Relaxed crystal structures

Cu3ScSe3 (R-3), relaxed in r2SCAN+rVV10:
{"group": "R-3", "cell": {"a": 6.772, "c": 19.203}, "sites": [["Cu", "18f", -0.0011, 0.349, 0.1278], ["Sc", "6c", 0, 0, 0.3331], ["Se", "18f", 0.0008, 0.3266, 0.9225]]}
